Relaxed surfaces of NbAsSi (P4/nmm)

Miller indices refer to the conventional cell with roughly a = 3.5 Å, c = 7.9 Å. A slab's termination, or an adsorbate's site, needn't be the most stable one. Unless it was free, the lattice is the bulk crystal's, which may come from another functional.

A (001) slab (2 As, 2 Nb and 2 Si atoms), relaxed in RPBE:
6
Lattice="3.5295 0 0 0 3.5295 0 0 0 20.98" pbc="T T F"
As 2.647 2.647 7.416
Nb 0.882 0.882 8.479
Si 2.647 0.882 10.49
Si 0.882 2.647 10.49
Nb 2.647 2.647 12.501
As 0.882 0.882 13.564

A (001) slab with H added as an adsorbate (4 As, 1 H, 4 Nb and 4 Si atoms), relaxed in RPBE with the first 8 atoms held:
13
Lattice="3.5295 3.5295 0 -3.5295 3.5295 0 0 0 20.98" pbc="T T F"
As -0.882 2.647 6.166
As 2.647 2.647 6.166
Nb 0.882 0.882 7.229
Nb 0.882 4.412 7.229
Si -0.882 0.882 9.24
Si -2.647 2.647 9.24
Si 0.882 2.647 9.24
Si -0.882 4.412 9.24
Nb -0.882 2.647 11.253
Nb 2.647 2.647 11.253
As 0.882 0.882 12.268
As 0.882 4.412 12.426
H 0.882 0.882 13.794

A (001) slab with H added as an adsorbate (4 As, 1 H, 4 Nb and 4 Si atoms), relaxed in RPBE with the first 8 atoms held:
13
Lattice="3.5295 3.5295 0 -3.5295 3.5295 0 0 0 20.98" pbc="T T F"
As -0.882 2.647 6.166
As 2.647 2.647 6.166
Nb 0.882 0.882 7.229
Nb 0.882 4.412 7.229
Si -0.882 0.882 9.24
Si -2.647 2.647 9.24
Si 0.882 2.647 9.24
Si -0.882 4.412 9.24
Nb 2.647 2.647 11.234
Nb -0.882 2.647 11.327
As 0.882 0.882 12.36
As 0.882 4.412 12.36
H 2.647 2.647 13.049

A (001) slab with CH3 added as an adsorbate (4 As, 1 C, 3 H, 4 Nb and 4 Si atoms), relaxed in RPBE with the first 8 atoms held:
16
Lattice="3.5295 3.5295 0 -3.5295 3.5295 0 0 0 20.98" pbc="T T F"
As -0.882 2.647 6.166
As 2.647 2.647 6.166
Nb 0.882 0.882 7.229
Nb 0.882 4.412 7.229
Si -0.882 0.882 9.24
Si -2.647 2.647 9.24
Si 0.882 2.647 9.24
Si -0.882 4.412 9.24
Nb -0.883 2.649 11.25
Nb -0.883 6.174 11.25
As 0.876 0.882 12.305
As 0.883 4.412 12.432
C 0.86 0.882 14.315
H -0.185 0.882 14.644
H 1.372 1.783 14.668
H -2.157 3.511 14.668
